Relaxed structures from a DFT study of SiMe2(NMe2)2 adsorbed on diamond(100)-(2×1), with one H on each dimer atom

They can include metastable forms and reference structures, such as a clean host or a free molecule. Learned potentials proposed many of the starting structures, and made any amorphous part.

A slab (C134H50N2Si), relaxed in r2SCAN+rVV10 with the first 64 atoms held:
187
Lattice="10.0616 0 0 0 10.0616 0 0 0 29" pbc="T T F"
H 0 0.053 5.001
H 2.515 0.054 5
H 5.031 0.055 5
H 7.546 0.054 5
H 0 2.539 5.028
H 2.516 2.54 5.028
H 5.031 2.541 5.029
H 7.546 2.54 5.028
H 0 5.085 5
H 2.516 5.085 5
H 5.031 5.085 5.001
H 7.546 5.085 5
H 0 7.57 5.028
H 2.517 7.57 5.029
H 5.031 7.57 5.028
H 7.545 7.57 5.029
C 0 0.473 6.012
C 2.515 0.473 6.011
C 5.031 0.474 6.012
C 7.546 0.473 6.011
C 0 2.096 6.029
C 2.515 2.097 6.029
C 5.031 2.097 6.03
C 7.546 2.097 6.029
C 0 5.504 6.012
C 2.515 5.504 6.012
C 5.031 5.504 6.012
C 7.546 5.504 6.012
C 0 7.127 6.03
C 2.516 7.127 6.03
C 5.031 7.127 6.029
C 7.546 7.127 6.03
C 1.258 0.11 6.818
C 3.773 0.11 6.818
C 6.288 0.11 6.818
C 8.804 0.11 6.818
C 1.258 2.446 6.843
C 3.773 2.446 6.844
C 6.289 2.446 6.844
C 8.804 2.446 6.843
C 1.258 5.141 6.818
C 3.773 5.141 6.819
C 6.288 5.141 6.819
C 8.804 5.141 6.818
C 1.258 7.477 6.843
C 3.774 7.477 6.843
C 6.288 7.477 6.843
C 8.804 7.477 6.843
C 1.258 3.808 7.638
C 3.773 3.808 7.638
C 6.289 3.808 7.638
C 8.804 3.808 7.638
C 1.258 8.839 7.638
C 3.773 8.839 7.638
C 6.288 8.839 7.638
C 8.804 8.839 7.638
C 1.258 1.258 7.823
C 3.773 1.258 7.823
C 6.288 1.258 7.823
C 8.804 1.258 7.823
C 1.258 6.289 7.823
C 3.773 6.289 7.824
C 6.288 6.289 7.824
C 8.804 6.289 7.823
C 0 3.809 8.563
C 2.515 3.808 8.563
C 5.031 3.808 8.563
C 7.546 3.809 8.563
C 0 8.839 8.563
C 2.515 8.839 8.563
C 5.031 8.839 8.564
C 7.546 8.839 8.563
C 0 1.261 8.675
C 2.515 1.261 8.675
C 5.031 1.261 8.675
C 7.546 1.261 8.675
C 0 6.292 8.675
C 2.515 6.292 8.675
C 5.031 6.292 8.675
C 7.546 6.292 8.675
C 0 2.556 9.456
C 2.515 2.555 9.456
C 5.031 2.555 9.456
C 7.546 2.555 9.456
C 0 7.587 9.457
C 2.515 7.587 9.457
C 5.031 7.587 9.457
C 7.546 7.587 9.457
C 0 0.008 9.569
C 2.515 0.008 9.569
C 5.031 0.008 9.569
C 7.546 0.008 9.569
C 0 5.039 9.568
C 2.515 5.039 9.568
C 5.031 5.039 9.568
C 7.546 5.039 9.568
C 1.258 2.559 10.308
C 3.773 2.558 10.307
C 6.288 2.558 10.308
C 8.804 2.558 10.308
C 1.258 7.589 10.309
C 3.773 7.589 10.308
C 6.289 7.589 10.308
C 8.804 7.589 10.308
C 1.258 0.009 10.495
C 3.773 0.009 10.495
C 6.288 0.009 10.495
C 8.804 0.009 10.495
C 1.258 5.04 10.494
C 3.773 5.039 10.493
C 6.289 5.039 10.494
C 8.804 5.04 10.493
C 1.258 1.372 11.289
C 3.773 1.371 11.29
C 6.288 1.372 11.29
C 8.804 1.371 11.29
C 1.258 3.708 11.312
C 3.774 3.706 11.31
C 6.288 3.707 11.313
C 8.804 3.707 11.311
C 1.258 6.401 11.29
C 3.773 6.401 11.287
C 6.288 6.401 11.288
C 8.804 6.401 11.288
C 1.258 8.737 11.314
C 3.773 8.737 11.314
C 6.288 8.737 11.314
C 8.804 8.738 11.313
C 0 1.723 12.103
C 2.515 1.723 12.102
C 5.031 1.722 12.103
C 7.546 1.722 12.103
C -0.001 3.346 12.117
C 2.517 3.347 12.117
C 5.03 3.346 12.12
C 7.546 3.345 12.119
C 5.03 6.749 12.1
C 0 6.752 12.102
C 2.516 6.75 12.104
C 7.547 6.752 12.101
C 0 8.374 12.12
C 2.516 8.373 12.121
C 5.031 8.373 12.12
C 7.546 8.374 12.12
H 0.001 1.283 13.106
H 2.513 1.278 13.104
H 5.032 1.28 13.105
H 7.546 1.282 13.106
H 2.529 3.778 13.123
H 5.021 3.77 13.13
H 7.548 3.766 13.13
H 10.054 3.769 13.125
H 2.521 6.306 13.105
H 5.022 6.298 13.097
H 7.551 6.311 13.103
H 10.06 6.31 13.104
H 0 8.793 13.132
H 2.517 8.793 13.133
H 5.03 8.793 13.132
H 7.546 8.793 13.132
H 6.243 5.45 14.764
H 3.639 2.325 14.886
H 1.446 3.354 14.984
H 0.939 5.051 14.991
H 4.495 7.106 15.101
H 6.076 3.844 15.474
C 1.036 4.146 15.613
C 5.862 4.903 15.634
N 4.433 5.119 15.786
H 0.023 3.843 15.909
C 3.791 2.291 15.966
C 4.121 6.528 15.953
H 3.04 6.671 16.001
H 4.801 1.914 16.141
H 3.094 1.563 16.387
H 6.442 5.241 16.51
Si 3.542 3.968 16.748
N 1.866 4.356 16.778
H 4.567 6.965 16.863
H 1.063 6.258 17.283
C 1.265 5.27 17.725
H 0.306 4.875 18.086
H 5.2 3.588 18.532
C 4.172 3.961 18.511
H 1.912 5.416 18.589
H 4.187 4.959 18.954
H 3.574 3.315 19.158

A slab (C134H50N2Si), relaxed in r2SCAN+rVV10 with the first 64 atoms held:
187
Lattice="10.0616 0 0 0 10.0616 0 0 0 29" pbc="T T F"
H 0 0.053 5.001
H 2.515 0.054 5
H 5.031 0.055 5
H 7.546 0.054 5
H 0 2.539 5.028
H 2.516 2.54 5.028
H 5.031 2.541 5.029
H 7.546 2.54 5.028
H 0 5.085 5
H 2.516 5.085 5
H 5.031 5.085 5.001
H 7.546 5.085 5
H 0 7.57 5.028
H 2.517 7.57 5.029
H 5.031 7.57 5.028
H 7.545 7.57 5.029
C 0 0.473 6.012
C 2.515 0.473 6.011
C 5.031 0.474 6.012
C 7.546 0.473 6.011
C 0 2.096 6.029
C 2.515 2.097 6.029
C 5.031 2.097 6.03
C 7.546 2.097 6.029
C 0 5.504 6.012
C 2.515 5.504 6.012
C 5.031 5.504 6.012
C 7.546 5.504 6.012
C 0 7.127 6.03
C 2.516 7.127 6.03
C 5.031 7.127 6.029
C 7.546 7.127 6.03
C 1.258 0.11 6.818
C 3.773 0.11 6.818
C 6.288 0.11 6.818
C 8.804 0.11 6.818
C 1.258 2.446 6.843
C 3.773 2.446 6.844
C 6.289 2.446 6.844
C 8.804 2.446 6.843
C 1.258 5.141 6.818
C 3.773 5.141 6.819
C 6.288 5.141 6.819
C 8.804 5.141 6.818
C 1.258 7.477 6.843
C 3.774 7.477 6.843
C 6.288 7.477 6.843
C 8.804 7.477 6.843
C 1.258 3.808 7.638
C 3.773 3.808 7.638
C 6.289 3.808 7.638
C 8.804 3.808 7.638
C 1.258 8.839 7.638
C 3.773 8.839 7.638
C 6.288 8.839 7.638
C 8.804 8.839 7.638
C 1.258 1.258 7.823
C 3.773 1.258 7.823
C 6.288 1.258 7.823
C 8.804 1.258 7.823
C 1.258 6.289 7.823
C 3.773 6.289 7.824
C 6.288 6.289 7.824
C 8.804 6.289 7.823
C 0 3.808 8.563
C 2.515 3.808 8.563
C 5.031 3.808 8.563
C 7.546 3.808 8.563
C 0 8.839 8.563
C 2.515 8.839 8.564
C 5.031 8.84 8.564
C 7.546 8.839 8.563
C 0 1.261 8.675
C 2.515 1.261 8.675
C 5.031 1.261 8.675
C 7.546 1.261 8.675
C 0 6.292 8.674
C 2.515 6.292 8.675
C 5.031 6.292 8.675
C 7.546 6.292 8.675
C 0 2.555 9.456
C 2.516 2.555 9.457
C 5.031 2.555 9.457
C 7.546 2.555 9.456
C 0 7.587 9.456
C 2.515 7.587 9.457
C 5.031 7.587 9.457
C 7.546 7.587 9.456
C 0 0.008 9.569
C 2.516 0.008 9.57
C 5.031 0.008 9.57
C 7.546 0.008 9.569
C 0 5.039 9.568
C 2.515 5.039 9.568
C 5.031 5.039 9.568
C 7.546 5.039 9.568
C 1.258 2.558 10.308
C 3.773 2.559 10.308
C 6.289 2.559 10.308
C 8.804 2.558 10.308
C 1.257 7.589 10.308
C 3.773 7.589 10.308
C 6.288 7.589 10.308
C 8.805 7.589 10.307
C 1.258 0.009 10.495
C 3.773 0.009 10.496
C 6.288 0.009 10.496
C 8.804 0.009 10.495
C 1.258 5.04 10.493
C 3.773 5.04 10.493
C 6.289 5.04 10.492
C 8.804 5.04 10.492
C 1.258 1.372 11.29
C 3.773 1.373 11.291
C 6.289 1.372 11.291
C 8.804 1.371 11.29
C 1.258 3.707 11.312
C 3.774 3.708 11.312
C 6.289 3.708 11.311
C 8.804 3.708 11.312
C 1.258 6.401 11.288
C 3.773 6.401 11.288
C 6.288 6.401 11.286
C 8.804 6.401 11.286
C 1.258 8.737 11.314
C 3.773 8.736 11.315
C 6.289 8.736 11.314
C 8.804 8.737 11.313
C 0 1.722 12.103
C 2.515 1.724 12.104
C 5.031 1.725 12.104
C 7.546 1.724 12.104
C 0 3.345 12.119
C 2.515 3.347 12.118
C 5.032 3.349 12.12
C 7.546 3.347 12.118
C 2.515 6.75 12.101
C 5.031 6.748 12.103
C 7.546 6.748 12.098
C 0 6.751 12.101
C 0 8.373 12.12
C 2.515 8.373 12.121
C 5.031 8.372 12.121
C 7.547 8.372 12.12
H 0 1.282 13.106
H 2.515 1.283 13.107
H 5.032 1.282 13.107
H 7.546 1.283 13.107
H 0 3.766 13.13
H 2.514 3.771 13.126
H 5.035 3.783 13.125
H 7.546 3.771 13.127
H 2.516 6.306 13.102
H 5.032 6.293 13.099
H 7.546 6.299 13.095
H 10.061 6.309 13.104
H -0.001 8.792 13.132
H 2.514 8.791 13.133
H 5.03 8.798 13.131
H 7.549 8.792 13.131
H 6.197 7.472 14.835
H 3.943 2.9 14.898
H 3.88 7.367 14.906
H 6.342 3.042 15.077
H 7.795 6.877 15.297
H 2.928 4.15 15.62
C 3.856 3.587 15.748
H 2.603 6.485 15.729
C 6.91 7.423 15.659
N 4.999 4.483 15.803
C 6.241 3.739 15.918
H 7.093 4.42 15.896
C 3.544 7.019 15.885
H 7.233 8.449 15.889
H 3.326 7.898 16.497
H 3.756 2.971 16.657
Si 4.822 5.953 16.728
H 6.302 3.14 16.844
N 6.321 6.79 16.818
H 8.129 6.037 17.633
C 7.263 6.66 17.908
H 7.652 7.643 18.202
H 3.244 5.147 18.438
C 4.255 5.562 18.469
H 6.79 6.213 18.781
H 4.889 4.82 18.96
H 4.224 6.453 19.101
